Relaxed point defects in ZnCd2Se3 (Imm2)

Each is one defect in a periodic cell, named by the atoms that it adds and removes. Nearby atoms may have rearranged, and its site needn't be the most stable one. Unless it was free, the lattice is the bulk crystal's, which may come from another functional.

One Se vacancy (Cd16Se23Zn8, charge +2), relaxed in r2SCAN:
47
Lattice="0 -8.4073 6.0035 0 8.4073 6.0035 -12.6699 0 0" pbc="T T T"
Se -8.293 -2.107 1.551
Se -4.377 -2.108 1.55
Cd -10.511 -2.141 2.899
Cd -2.158 -2.141 2.897
Zn -6.333 2.1 2.918
Zn -6.335 -2.095 3.008
Cd -10.095 2.103 3.329
Cd -2.573 2.104 3.33
Se -6.334 -4.217 4.28
Se -6.335 0.024 4.284
Se -6.335 4.178 4.283
Se -10.641 -4.222 4.564
Se -2.031 -4.222 4.562
Se -10.671 -0.073 4.561
Se -1.998 -0.074 4.56
Se -10.669 4.28 4.56
Se -2 4.28 4.562
Zn -0.002 -3.607 5.607
Zn -12.668 7.802 5.608
Cd -8.369 -4.155 5.943
Cd -4.301 -4.155 5.943
Cd -8.379 -0.004 5.966
Cd -4.289 -0.004 5.967
Zn 0 0.078 5.965
Zn 0.001 4.136 5.963
Cd -8.377 4.209 5.966
Cd -4.293 4.208 5.966
Se 0.001 -1.984 7.346
Se 0 2.107 7.302
Se 0.001 6.188 7.353
Se -8.322 -6.305 7.485
Se -4.345 -6.305 7.484
Se -8.293 -2.096 7.551
Se -4.375 -2.097 7.552
Se -8.352 2.102 7.556
Se -4.318 2.102 7.557
Cd -10.512 -2.062 8.898
Cd -2.156 -2.062 8.899
Cd -10.6 2.102 8.923
Zn -6.335 2.096 8.943
Cd -2.07 2.101 8.924
Zn -6.334 -2.111 9.006
Se -6.334 0.006 10.284
Se -10.643 0.017 10.565
Se -2.025 0.017 10.567
Cd -8.372 -0.049 11.948
Cd -4.297 -0.049 11.948

One Se vacancy (Cd16Se23Zn8, charge -2), relaxed in r2SCAN:
47
Lattice="0 -8.4073 6.0035 0 8.4073 6.0035 -12.6699 0 0" pbc="T T T"
Cd -7.925 0.645 0.661
Se -8.313 -2.023 1.493
Se -4.203 2.044 1.518
Zn -6.437 1.724 2.52
Cd -10.286 2.405 2.463
Cd -2.114 -2.089 2.868
Cd -10.533 -2.02 2.937
Cd -2.016 2.112 2.981
Zn -6.45 -2.27 3.059
Se -6.438 4.015 4.113
Se -6.32 -0.108 4.309
Se -10.612 0.241 4.345
Se -6.601 -4.331 4.49
Se -2.065 -4.167 4.532
Se -10.66 -4.135 4.517
Se -10.69 4.212 4.52
Se -2.001 -0.02 4.569
Se -2.023 4.228 4.583
Cd -4.4 4.155 5.829
Cd -4.366 -4.253 5.913
Zn -0.002 -4.181 5.904
Zn -12.564 0.044 5.86
Cd -8.462 -0.032 5.899
Cd -8.417 4.252 5.901
Cd -4.277 -0.034 5.988
Zn -12.645 4.232 5.979
Cd -8.799 -4.726 6.515
Se -0.049 -6.261 7.256
Se -12.567 -2.045 7.277
Se -12.637 2.103 7.307
Se -12.657 6.358 7.288
Se -8.379 -2.159 7.501
Se -8.349 2.103 7.514
Se -4.422 6.214 7.547
Se -4.348 -2.153 7.582
Se -4.38 2.109 7.567
Cd -2.023 -2.12 8.877
Cd -2.084 2.11 8.932
Zn -6.421 -2.143 8.979
Cd -10.561 2.086 9.019
Zn -6.397 2.067 9.035
Cd -10.513 -1.965 9.084
Se -6.416 -0.045 10.35
Se -1.969 -0.025 10.519
Se -10.411 0.094 10.754
Cd -4.265 -0.06 11.909
Zn -12.572 0.063 11.889

One Se vacancy (Cd16Se23Zn8, charge -3, atomic moments summing to 0.5 μB), relaxed in r2SCAN:
47
Lattice="0 -8.4073 6.0035 0 8.4073 6.0035 -12.6699 0 0" pbc="T T T"
Cd -8.161 0.631 0.797
Se -8.339 -2.08 1.488
Se -4.211 2.067 1.516
Cd -10.204 2.199 2.339
Zn -6.51 1.867 2.423
Cd -2.092 -2.077 2.87
Zn -6.442 -2.228 3.025
Cd -10.539 -2.062 2.966
Cd -2.019 2.112 2.959
Se -6.419 4.064 4.122
Se -6.333 -0.046 4.258
Se -6.527 -4.279 4.445
Se -10.646 0.181 4.393
Se -10.679 4.119 4.433
Se -2.043 -4.162 4.526
Se -10.592 -4.155 4.574
Se -2.002 -0.01 4.576
Se -2.027 4.213 4.591
Zn -12.64 -4.198 5.893
Cd -4.341 -4.228 5.929
Zn -12.574 0.013 5.897
Cd -8.452 -0.017 5.893
Cd -4.311 -0.032 5.949
Zn -12.606 4.214 5.928
Cd -8.442 4.226 5.879
Cd -4.406 4.168 5.852
Cd -8.556 -4.705 6.591
Se -0.044 -6.269 7.256
Se -12.592 -2.078 7.292
Se -12.634 2.107 7.311
Se -12.645 6.333 7.272
Se -8.362 -2.1 7.523
Se -8.35 2.105 7.525
Se -4.397 6.244 7.544
Se -4.357 -2.12 7.594
Se -4.378 2.099 7.565
Cd -2.035 -2.13 8.894
Cd -2.083 2.118 8.925
Zn -6.427 -2.08 9.018
Cd -10.558 2.094 9.038
Zn -6.395 2.07 9.044
Cd -10.522 -2.007 9.075
Se -6.478 -0.003 10.409
Se -1.988 -0.019 10.517
Se -10.459 0.058 10.73
Cd -4.297 -0.031 11.905
Zn -12.597 0.061 11.901

One interstitial Se atom (Cd16Se25Zn8, charge -2), loosely relaxed in r2SCAN:
49
Lattice="0 -8.4073 6.0035 0 8.4073 6.0035 -12.6699 0 0" pbc="T T T"
Se -8.401 -1.894 1.415
Se -4.262 -1.893 1.418
Se -8.555 2.094 1.791
Se -4.108 2.097 1.791
Zn -6.332 -1.651 2.72
Zn -6.33 2.094 2.881
Cd -10.513 -2.065 2.985
Cd -2.147 -2.066 2.985
Cd -10.689 2.098 3.183
Cd -1.976 2.099 3.186
Se -6.338 -3.62 3.936
Se -6.332 0.145 4.366
Se -6.333 4.049 4.363
Se -10.662 -4.217 4.537
Se -2.006 -4.217 4.54
Se -10.666 -0.058 4.708
Se -1.997 -0.058 4.709
Se -10.667 4.258 4.703
Se -1.998 4.259 4.705
Se -6.332 -6.304 5.48
Cd -8.254 -4.36 5.745
Cd -4.419 -4.355 5.741
Zn -12.668 -8.368 5.981
Zn -12.668 -4.241 5.973
Cd -8.354 4.256 6.05
Cd -4.313 4.259 6.049
Zn -12.666 -0.1 6.079
Cd -8.351 -0.056 6.055
Cd -4.312 -0.055 6.055
Zn -12.667 4.309 6.075
Se -12.667 2.105 7.287
Se -12.668 -6.303 7.376
Se -8.403 -2.313 7.424
Se -4.263 -2.312 7.423
Se -12.667 -2.186 7.399
Se -12.666 6.387 7.404
Se -8.311 2.102 7.614
Se -4.35 2.105 7.612
Zn -6.333 -2.556 8.729
Cd -10.605 2.1 8.932
Cd -2.057 2.103 8.932
Cd -10.519 -2.138 8.988
Cd -2.147 -2.14 8.987
Zn -6.328 2.141 9.103
Se -6.329 -0.58 9.932
Se -10.665 0.012 10.545
Se -1.999 0.012 10.542
Cd -8.245 0.147 11.735
Cd -4.415 0.149 11.738

One interstitial Se atom (Cd16Se25Zn8, charge -1, atomic moments summing to 0.7 μB), loosely relaxed in r2SCAN:
49
Lattice="0 -8.4073 6.0035 0 8.4073 6.0035 -12.6699 0 0" pbc="T T T"
Se -8.454 -2.016 1.619
Se -4.207 -2.021 1.618
Se -8.457 2.116 1.658
Se -4.207 2.112 1.657
Zn -6.329 -1.832 2.816
Zn -6.331 1.986 2.867
Cd -10.611 -2.09 3.071
Cd -2.051 -2.092 3.072
Cd -10.635 2.163 3.078
Cd -2.031 2.162 3.078
Se -6.335 -3.784 4.194
Se -6.332 3.946 4.234
Se -6.332 0.057 4.335
Se -10.664 -4.222 4.615
Se -2.002 -4.224 4.615
Se -10.68 0.034 4.642
Se -1.984 0.033 4.642
Se -10.671 4.296 4.62
Se -1.992 4.294 4.621
Se -6.33 -6.869 4.916
Cd -8.312 -4.316 5.883
Cd -4.356 -4.323 5.88
Cd -8.34 4.359 5.91
Cd -4.324 4.354 5.91
Zn -12.667 -8.379 5.987
Zn -12.668 -4.224 6.013
Zn -12.667 0.019 6.04
Cd -8.39 0.036 5.975
Cd -4.274 0.033 5.976
Zn -12.666 4.299 6.027
Se -12.668 -2.104 7.329
Se -12.667 2.159 7.316
Se -12.668 -6.301 7.367
Se -12.667 6.371 7.379
Se -8.361 -2.144 7.47
Se -4.302 -2.149 7.467
Se -8.359 2.203 7.495
Se -4.308 2.2 7.497
Zn -6.331 -2.388 8.765
Zn -6.335 2.525 8.794
Cd -10.556 -2.085 8.939
Cd -2.11 -2.087 8.938
Cd -10.573 2.155 8.94
Cd -2.092 2.154 8.94
Se -10.689 0.036 10.525
Se -1.974 0.034 10.524
Se -6.332 -1.335 10.854
Cd -8.444 0.064 11.9
Cd -4.218 0.058 11.901

One interstitial Cd atom (Cd17Se24Zn8, charge +2), relaxed in r2SCAN:
49
Lattice="0 -8.4073 6.0035 0 8.4073 6.0035 -12.6699 0 0" pbc="T T T"
Se -8.298 -2.101 1.545
Se -4.319 -2.102 1.521
Se -4.315 2.103 1.529
Se -8.292 2.049 1.569
Cd -10.592 -2.103 2.775
Cd -10.574 2.24 2.808
Zn -6.291 -2.106 2.937
Cd -2.088 -2.104 2.908
Cd -2.101 2.096 2.938
Zn -6.273 2.11 2.956
Se -6.259 -0.003 4.25
Se -6.258 -4.206 4.252
Se -6.311 4.205 4.276
Se -10.639 -4.272 4.514
Se -2.011 -4.195 4.51
Se -2.007 -0.014 4.511
Se -10.637 0.06 4.52
Se -2.007 4.173 4.549
Se -10.646 4.144 4.598
Cd -8.22 -4.35 5.929
Zn -0.082 -4.313 5.927
Cd -4.223 -4.226 5.938
Cd -4.221 0.022 5.936
Cd -8.221 0.146 5.933
Zn -0.079 0.104 5.928
Cd -8.355 4.234 5.93
Zn -0.023 4.208 5.944
Cd -10.452 -2.111 5.997
Cd -4.252 4.2 5.951
Se -0.021 -6.334 7.302
Se -0.066 -2.106 7.336
Se -0.022 2.129 7.299
Se -0.027 6.303 7.255
Se -4.32 -2.101 7.507
Se -4.313 2.099 7.532
Se -8.327 -2.101 7.555
Se -8.289 2.158 7.571
Cd -10.573 1.953 8.804
Cd -2.1 2.101 8.942
Zn -6.189 -2.102 9.035
Zn -6.27 2.087 8.959
Cd -2.221 -2.104 9.073
Cd -10.627 -2.105 9.15
Se -6.311 -0.002 10.281
Se -2 0.026 10.556
Se -10.643 0.054 10.599
Cd -8.356 -0.027 11.936
Cd -4.248 0.003 11.954
Zn -0.013 -0.006 11.95

Cd in place of one Se atom (Cd17Se23Zn8, charge +4), relaxed in r2SCAN:
48
Lattice="0 -8.4073 6.0035 0 8.4073 6.0035 -12.6699 0 0" pbc="T T T"
Se -8.258 -2.122 1.542
Se -4.37 -2.157 1.631
Cd -2.077 -1.903 2.739
Cd -10.422 -2.153 2.945
Zn -6.368 -2.089 3.043
Zn -6.457 2.102 3.072
Cd -10.082 2.1 3.307
Cd -2.591 2.102 3.52
Se -6.378 -4.221 4.275
Se -6.308 0.017 4.309
Se -6.31 4.188 4.307
Se -10.639 -0.072 4.547
Se -10.64 4.273 4.545
Se -10.607 -4.245 4.57
Se -1.995 -4.139 4.564
Se -1.983 -0.111 4.635
Se -1.986 4.315 4.637
Zn -12.569 -3.503 5.594
Zn -12.57 7.734 5.609
Cd -2.147 -6.304 5.983
Cd -8.379 -4.153 5.983
Cd -4.448 -3.993 5.951
Cd -8.381 0.009 5.975
Cd -4.296 -0.003 5.999
Zn -12.599 0.089 5.957
Zn -12.599 4.125 5.959
Cd -8.381 4.195 5.973
Cd -4.302 4.205 5.999
Cd -4.446 8.195 5.952
Cd -8.38 8.353 5.985
Se -12.592 2.106 7.29
Se -12.575 -1.947 7.371
Se -12.573 6.16 7.372
Se -8.268 -6.307 7.493
Se -4.272 -6.306 7.501
Se -8.259 -2.085 7.542
Se -4.366 -2.049 7.633
Se -8.326 2.102 7.553
Se -4.333 2.101 7.574
Cd -2.075 -2.299 8.747
Cd -2.039 2.1 8.75
Cd -10.423 -2.055 8.946
Cd -10.545 2.101 8.925
Zn -6.368 -2.115 9.038
Zn -6.349 2.098 8.953
Se -6.378 0.012 10.278
Se -1.997 -0.062 10.57
Se -10.606 0.039 10.573

Cd in place of one Se atom (Cd17Se23Zn8, charge -2), relaxed in r2SCAN:
48
Lattice="0 -8.4073 6.0035 0 8.4073 6.0035 -12.6699 0 0" pbc="T T T"
Zn -12.231 -0.031 0.44
Se -8.47 2.097 1.518
Se -4.312 -2.063 1.577
Se -4.641 2.097 1.555
Cd -11.139 2.105 1.834
Zn -6.359 -2.084 2.929
Cd -2.028 -2.158 2.97
Cd -10.565 -1.986 2.984
Zn -6.565 2.098 2.996
Cd -2.382 2.091 3.052
Se -6.258 -4.199 4.261
Se -6.424 -0.015 4.335
Se -6.423 4.209 4.338
Se -10.726 0.239 4.351
Se -10.731 3.976 4.357
Se -10.575 -4.127 4.505
Se -2.064 -0.046 4.602
Se -2.066 4.239 4.599
Se -1.844 -4.232 4.651
Cd -4.157 -4.255 5.939
Cd -8.332 -4.233 5.909
Cd -8.611 0.007 5.892
Zn -12.605 0.097 5.878
Zn -12.611 4.132 5.882
Cd -8.61 4.188 5.889
Cd -4.323 -0.048 5.972
Cd -4.321 4.245 5.969
Zn -12.162 -4.143 6.458
Cd -1.032 -6.266 6.803
Se -12.618 -1.882 7.329
Se -0.003 2.112 7.315
Se -12.621 6.109 7.331
Se -8.354 -2.102 7.508
Se -8.357 2.099 7.541
Se -4.312 2.099 7.543
Se -8.343 6.303 7.501
Se -4.321 -2.151 7.578
Zn -6.367 -2.129 8.934
Zn -6.333 2.095 8.932
Cd -10.575 -2.197 9.006
Cd -2.033 -2.061 8.965
Cd -10.6 2.101 8.989
Cd -2.069 2.097 9.002
Se -6.254 -0.015 10.264
Se -10.588 -0.059 10.53
Se -1.846 0.011 10.644
Cd -8.329 0.026 11.909
Cd -4.15 0.042 11.946

Cd in place of one Se atom (Cd17Se23Zn8, charge -4), relaxed in r2SCAN:
48
Lattice="0 -8.4073 6.0035 0 8.4073 6.0035 -12.6699 0 0" pbc="T T T"
Se -8.336 -2.083 1.575
Se -4.309 -2.086 1.592
Se -4.678 2.1 1.732
Zn -7.136 3.143 2.326
Cd -9.821 2.399 2.384
Cd -7.646 0.617 2.475
Cd -2.158 2.04 2.623
Zn -6.345 -2.332 2.995
Cd -2.063 -2.089 3.015
Cd -10.572 -1.974 2.989
Se -6.302 -4.361 4.271
Se -6.343 4.383 4.438
Se -10.692 -4.125 4.506
Se -10.707 0.162 4.52
Se -1.973 4.081 4.545
Se -2.031 -4.245 4.591
Se -6.299 -0.44 4.583
Se -1.956 0.047 4.557
Se -10.709 4.088 4.588
Cd -8.52 -7.531 5.831
Cd -4.201 4.25 5.937
Cd -4.389 -8.303 6.034
Zn 0 -8.315 5.996
Cd -4.308 -4.356 6.009
Zn -12.64 -4.31 5.972
Zn -12.609 -0.073 5.972
Cd -8.549 -0.087 6.001
Cd -4.133 -0.114 6.007
Zn -12.662 4.215 5.998
Cd -8.492 4.252 5.983
Cd -8.451 -4.73 6.085
Se -0.026 -2.178 7.325
Se -0.017 2.077 7.333
Se -0.02 6.344 7.325
Se -12.457 -6.3 7.404
Se -8.395 -2.179 7.537
Se -8.352 2.083 7.537
Se -4.292 2.079 7.495
Se -4.291 -2.209 7.62
Zn -6.395 -2.064 8.948
Zn -6.308 2.02 8.913
Cd -10.583 -2.234 8.995
Cd -10.597 2.117 8.996
Cd -2.084 2.058 8.975
Cd -2.053 -2.155 9.054
Se -6.339 -0.022 10.247
Se -10.764 -0.069 10.481
Se -2.079 -0.007 10.637

Cd in place of one Se atom (Cd17Se23Zn8, charge +3, atomic moments summing to 0.5 μB), relaxed in r2SCAN:
48
Lattice="0 -8.4073 6.0035 0 8.4073 6.0035 -12.6699 0 0" pbc="T T T"
Se -8.288 -2.115 1.546
Se -4.364 -2.149 1.573
Cd -10.478 -2.148 2.929
Cd -2.125 -2.032 2.852
Zn -6.346 -2.089 3.006
Zn -6.353 2.102 2.984
Cd -2.309 2.105 3.241
Cd -10.102 2.102 3.304
Se -6.374 -4.209 4.271
Se -6.328 0.019 4.285
Se -6.329 4.187 4.286
Se -10.647 -4.236 4.577
Se -2.036 -4.225 4.595
Se -10.654 -0.069 4.553
Se -1.991 -0.071 4.587
Se -10.657 4.272 4.554
Se -1.993 4.278 4.591
Zn -12.631 -3.568 5.646
Zn -12.63 7.781 5.644
Cd -8.387 -4.158 5.964
Cd -4.411 -4.092 5.961
Cd -8.379 0.002 5.967
Cd -4.292 0.022 5.951
Zn -12.637 0.073 5.951
Zn -12.638 4.125 5.956
Cd -8.379 4.204 5.966
Cd -4.297 4.183 5.951
Cd -4.409 8.298 5.961
Cd -1.587 -6.301 6.389
Se -12.641 2.099 7.294
Se -12.638 -1.953 7.378
Se -12.638 6.16 7.373
Se -8.285 -6.306 7.494
Se -4.316 -6.304 7.487
Se -8.286 -2.09 7.547
Se -4.36 -2.053 7.576
Se -8.348 2.103 7.552
Se -4.345 2.102 7.562
Cd -2.077 2.104 8.821
Cd -2.124 -2.169 8.86
Cd -10.474 -2.06 8.931
Cd -10.58 2.102 8.922
Zn -6.344 -2.115 9.005
Zn -6.356 2.1 8.953
Se -6.374 0.003 10.272
Se -10.644 0.03 10.577
Se -2.037 0.027 10.601
Cd -8.389 -0.049 11.969

Cd in place of one Se atom (Cd17Se23Zn8, charge -1, atomic moments summing to 0.5 μB), relaxed in r2SCAN:
48
Lattice="0 -8.4073 6.0035 0 8.4073 6.0035 -12.6699 0 0" pbc="T T T"
Se -8.322 -2.075 1.525
Se -4.544 2.013 1.531
Se -4.271 -2.151 1.619
Cd -10.902 2.819 2.241
Zn -6.329 -2.081 2.946
Cd -10.582 -1.876 2.927
Cd -2.299 1.932 2.976
Zn -6.484 2.09 2.98
Cd -2.031 -2.265 3.091
Se -6.238 -4.219 4.25
Se -6.41 -0.007 4.329
Se -10.758 0.352 4.291
Se -6.386 4.2 4.318
Se -10.518 -4.049 4.445
Se -2.047 4.125 4.535
Se -10.684 4.223 4.538
Se -2.075 -0.116 4.635
Se -1.741 -4.362 4.788
Cd -8.627 0.036 5.828
Zn -12.604 0.094 5.845
Cd -4.155 -4.332 5.92
Cd -8.29 -4.186 5.896
Zn -0.026 4.124 5.925
Cd -4.276 4.197 5.948
Cd -4.255 8.324 5.95
Cd -4.339 -0.051 5.998
Cd -8.467 4.189 5.967
Zn -0.147 8.139 5.998
Zn -12.096 -4.039 6.308
Cd -0.569 -6.348 6.957
Se -12.582 -1.88 7.326
Se -0.016 2.093 7.316
Se -0.032 6.125 7.352
Se -8.418 -6.257 7.529
Se -4.394 -2.214 7.512
Se -8.392 -2.059 7.493
Se -8.374 2.071 7.556
Se -4.307 2.084 7.571
Cd -2.09 -2.262 8.813
Zn -6.402 -2.13 8.923
Zn -6.343 2.07 8.938
Cd -10.624 2.141 8.985
Cd -2.054 2.059 9.023
Cd -10.557 -2.001 9.05
Se -6.347 -0.037 10.279
Se -2.079 -0.186 10.449
Se -10.731 0.066 10.644
Cd -8.416 0.046 11.944

Cd in place of one Se atom (Cd17Se23Zn8, charge -3, atomic moments summing to 0.5 μB), relaxed in r2SCAN:
48
Lattice="0 -8.4073 6.0035 0 8.4073 6.0035 -12.6699 0 0" pbc="T T T"
Se -8.332 -2.07 1.533
Se -4.332 -2.097 1.584
Se -4.475 2.115 1.706
Cd -9.885 2.246 2.241
Zn -6.922 3.074 2.273
Cd -7.542 0.61 2.619
Cd -2.08 2.086 2.788
Cd -2.044 -2.109 2.936
Zn -6.368 -2.39 2.984
Cd -10.556 -2.032 2.977
Se -6.364 -4.387 4.323
Se -6.341 4.38 4.388
Se -10.645 -4.15 4.542
Se -1.944 0.008 4.534
Se -10.685 0.146 4.458
Se -10.661 4.008 4.463
Se -2.038 -4.212 4.573
Se -1.975 4.138 4.559
Se -6.293 -0.56 4.654
Zn -12.65 -4.279 5.945
Zn -12.583 -0.051 5.938
Zn -12.601 4.18 5.923
Cd -8.488 4.249 5.936
Cd -4.228 4.236 5.936
Cd -4.394 -8.317 6.021
Zn -0.046 -8.342 5.968
Cd -8.691 -7.621 6.016
Cd -4.311 -4.277 6.005
Cd -8.566 -0.068 5.995
Cd -4.107 -0.08 6.012
Cd -8.434 -4.613 6.23
Se -12.558 -6.307 7.347
Se -0.015 -2.15 7.302
Se -0.016 2.081 7.306
Se -12.648 6.304 7.274
Se -8.361 2.102 7.517
Se -4.323 2.085 7.519
Se -8.406 -2.113 7.593
Se -4.335 -2.151 7.656
Zn -6.35 2.019 8.936
Cd -10.606 -2.218 9.008
Cd -2.058 -2.135 9.001
Zn -6.428 -1.98 9.03
Cd -10.602 2.135 8.968
Cd -2.088 2.084 8.969
Se -6.479 0.054 10.384
Se -10.791 -0.044 10.472
Se -2.106 -0.007 10.608

Zn in place of one Se atom (Cd16Se23Zn9, charge +2), relaxed in r2SCAN:
48
Lattice="0 -8.4073 6.0035 0 8.4073 6.0035 -12.6699 0 0" pbc="T T T"
Se -8.324 -2.112 1.567
Se -4.339 2.105 1.554
Cd -10.544 -2.146 2.931
Cd -2.164 -2.094 2.931
Cd -2.039 2.109 2.902
Zn -6.335 -2.11 2.987
Zn -6.331 2.1 2.966
Cd -10.124 2.102 3.31
Se -6.365 -4.213 4.294
Se -6.34 0.003 4.282
Se -6.342 4.196 4.285
Se -1.991 0.012 4.496
Se -1.99 4.198 4.504
Se -10.686 -4.235 4.597
Se -2.064 -4.247 4.6
Se -10.672 -0.068 4.571
Se -10.672 4.271 4.569
Zn -0.023 -3.691 5.742
Zn -0.019 7.893 5.726
Cd -4.256 0.042 5.903
Zn -0.027 0.061 5.934
Zn -0.022 4.14 5.94
Cd -4.26 4.163 5.904
Cd -8.403 -4.162 5.961
Cd -4.379 -4.17 6.01
Cd -8.377 -0.009 5.971
Cd -8.378 4.213 5.971
Cd -4.379 8.378 6.013
Zn -1.044 -6.3 6.426
Se -12.668 2.099 7.29
Se -0.025 -1.962 7.376
Se -0.025 6.172 7.37
Se -8.311 -6.307 7.501
Se -4.358 -2.042 7.543
Se -4.363 6.248 7.542
Se -8.318 -2.094 7.567
Se -8.367 2.103 7.559
Se -4.356 2.102 7.552
Cd -10.538 -2.062 8.929
Cd -2.161 -2.102 8.941
Cd -10.61 2.103 8.93
Cd -2.096 2.106 8.856
Zn -6.331 -2.1 8.991
Zn -6.364 2.1 8.962
Se -6.364 0.004 10.294
Se -10.681 0.029 10.593
Se -2.064 0.056 10.608
Cd -8.402 -0.047 11.966

Zn in place of one Se atom (Cd16Se23Zn9, charge +4), relaxed in r2SCAN:
48
Lattice="0 -8.4073 6.0035 0 8.4073 6.0035 -12.6699 0 0" pbc="T T T"
Se -8.263 -2.128 1.541
Se -4.364 -2.196 1.638
Cd -2.087 -1.956 2.784
Cd -10.431 -2.155 2.947
Zn -6.37 -2.1 3.035
Zn -6.456 2.102 3.048
Cd -10.069 2.103 3.308
Cd -2.509 2.103 3.45
Se -6.375 -4.219 4.287
Se -6.291 0.021 4.286
Se -6.293 4.184 4.287
Se -10.621 -0.069 4.547
Se -10.624 4.276 4.546
Se -10.619 -4.243 4.579
Se -2.002 -4.239 4.644
Se -1.967 -0.11 4.625
Se -1.97 4.316 4.624
Zn -12.576 -3.593 5.676
Zn -12.58 7.772 5.657
Zn -2.487 -6.303 5.754
Cd -8.386 -4.142 5.982
Cd -4.46 -3.952 5.978
Cd -8.358 0.016 5.97
Cd -4.281 0.022 5.98
Zn -12.583 0.076 5.953
Zn -12.587 4.136 5.955
Cd -8.361 4.19 5.967
Cd -4.286 4.184 5.978
Cd -4.458 8.16 5.979
Cd -8.386 8.348 5.983
Se -12.564 2.106 7.277
Se -4.195 -6.304 7.444
Se -12.592 -1.951 7.381
Se -12.59 6.155 7.387
Se -8.269 -6.304 7.481
Se -8.264 -2.075 7.545
Se -4.357 -2.007 7.644
Se -8.311 2.103 7.559
Se -4.318 2.103 7.582
Cd -2.006 2.103 8.729
Cd -2.082 -2.243 8.791
Cd -10.432 -2.048 8.949
Cd -10.53 2.103 8.936
Zn -6.367 -2.106 9.035
Zn -6.335 2.099 8.962
Se -6.374 0.012 10.289
Se -10.618 0.04 10.582
Se -2.006 0.038 10.646

Zn in place of one Se atom (Cd16Se23Zn9, charge -2), relaxed in r2SCAN:
48
Lattice="0 -8.4073 6.0035 0 8.4073 6.0035 -12.6699 0 0" pbc="T T T"
Zn -12.397 -0.008 0.447
Se -4.635 2.094 1.495
Se -4.304 -2.068 1.573
Cd -10.998 2.12 1.935
Zn -6.362 -2.08 2.904
Cd -2.367 2.09 2.881
Cd -2.028 -2.177 3.005
Cd -10.591 -2.036 2.997
Zn -6.509 2.103 3.009
Se -6.27 -4.185 4.251
Se -6.409 -0.01 4.329
Se -10.732 0.224 4.334
Se -10.732 3.997 4.344
Se -6.406 4.213 4.333
Se -10.638 -4.147 4.565
Se -2.068 -0.006 4.554
Se -2.067 4.196 4.552
Se -1.837 -4.238 4.671
Cd -8.35 -4.201 5.89
Cd -4.154 -4.24 5.915
Cd -8.604 0.021 5.877
Zn -12.632 0.086 5.857
Zn -12.637 4.12 5.863
Cd -8.6 4.185 5.878
Cd -4.293 -0.034 5.967
Cd -4.288 4.236 5.966
Zn -12.354 -4.18 6.457
Zn -0.722 -6.288 7.048
Se -12.633 -1.891 7.327
Se -0.005 2.102 7.305
Se -12.638 6.104 7.326
Se -8.389 -6.302 7.49
Se -8.365 -2.086 7.51
Se -8.383 2.103 7.548
Se -8.365 6.297 7.503
Se -4.31 -2.145 7.567
Se -4.299 2.101 7.56
Zn -6.357 -2.123 8.912
Zn -6.34 2.103 8.918
Cd -10.593 -2.147 9.014
Cd -2.034 -2.056 8.99
Cd -10.626 2.105 9.016
Cd -2.048 2.094 9.033
Se -6.272 -0.017 10.252
Se -10.647 -0.039 10.58
Se -1.843 0.004 10.656
Cd -8.355 0.007 11.892
Cd -4.151 0.02 11.917

Zn in place of one Se atom (Cd16Se23Zn9, charge -4), relaxed in r2SCAN:
48
Lattice="0 -8.4073 6.0035 0 8.4073 6.0035 -12.6699 0 0" pbc="T T T"
Se -8.274 -2.007 1.537
Se -4.381 -2.022 1.547
Se -8.572 2.104 1.679
Se -4.091 2.099 1.679
Zn -6.332 2.097 2.689
Cd -2.097 -1.967 2.913
Cd -10.574 -1.905 2.87
Cd -1.478 2.038 2.924
Cd -11.186 2.168 2.919
Zn -6.332 -2.067 3.029
Se -6.328 -4.225 4.32
Se -6.335 0.04 4.316
Se -6.332 4.158 4.315
Se -10.578 -4.056 4.384
Se -2.025 -4.099 4.445
Se -10.644 0.041 4.651
Se -2.031 -0.012 4.693
Se -10.635 4.214 4.695
Se -2.027 4.163 4.652
Cd -8.477 -8.273 5.947
Cd -4.191 -4.34 5.946
Zn -12.587 -4.242 5.924
Cd -4.202 -8.286 5.957
Cd -8.463 -4.327 5.956
Cd -8.403 -0.047 5.979
Cd -4.286 -0.044 6
Cd -8.378 4.246 5.999
Cd -4.267 4.25 5.979
Zn -12.656 -0.038 6.054
Zn -0.013 4.238 6.051
Zn -0.001 -6.312 6.892
Se -12.649 -2.122 7.301
Se -12.668 2.102 7.345
Se -0.014 6.321 7.301
Se -8.29 -2.183 7.548
Se -4.394 -2.199 7.541
Se -8.332 2.095 7.567
Se -4.334 2.107 7.568
Cd -2.092 -2.301 8.87
Cd -10.569 -2.239 8.919
Zn -6.341 -2.143 9.028
Cd -10.606 2.102 9.013
Zn -6.333 2.096 8.965
Cd -2.06 2.102 9.015
Se -6.338 0.013 10.323
Se -2.089 -0.15 10.385
Se -10.639 -0.106 10.447
Zn -0.078 0.029 11.92

Zn in place of one Se atom (Cd16Se23Zn9, charge +3, atomic moments summing to 0.5 μB), relaxed in r2SCAN:
48
Lattice="0 -8.4073 6.0035 0 8.4073 6.0035 -12.6699 0 0" pbc="T T T"
Se -8.287 -2.113 1.547
Se -4.348 -2.19 1.579
Cd -10.475 -2.154 2.937
Cd -2.128 -2.05 2.893
Zn -6.341 -2.092 2.999
Zn -6.363 2.105 2.997
Cd -2.104 2.105 3.014
Cd -10.09 2.104 3.313
Se -6.379 -4.208 4.271
Se -6.316 0.017 4.283
Se -6.317 4.191 4.286
Se -1.974 -0.021 4.537
Se -1.975 4.227 4.539
Se -10.654 -4.235 4.593
Se -10.648 -0.068 4.555
Se -10.649 4.275 4.556
Se -2.028 -4.295 4.688
Zn -12.627 -3.58 5.694
Zn -12.626 7.783 5.697
Zn -12.645 0.076 5.937
Cd -4.256 0.054 5.922
Zn -12.645 4.123 5.941
Cd -4.259 4.154 5.922
Cd -8.39 -4.156 5.966
Cd -4.443 -4.059 5.985
Cd -8.37 0.004 5.969
Cd -8.369 4.204 5.968
Cd -4.443 8.264 5.986
Zn -1.953 -6.31 6.26
Se -12.63 2.099 7.291
Se -12.645 -1.929 7.395
Se -12.648 6.13 7.396
Se -8.282 -6.304 7.495
Se -4.331 -6.304 7.463
Se -8.285 -2.088 7.549
Se -4.343 -2.011 7.581
Se -8.345 2.104 7.56
Se -4.328 2.103 7.572
Cd -2.055 2.104 8.823
Cd -2.123 -2.154 8.896
Cd -10.471 -2.048 8.941
Cd -10.58 2.104 8.935
Zn -6.337 -2.113 8.997
Zn -6.346 2.098 8.954
Se -6.379 -0.002 10.273
Se -10.656 0.033 10.596
Se -2.026 0.093 10.691
Cd -8.393 -0.046 11.971
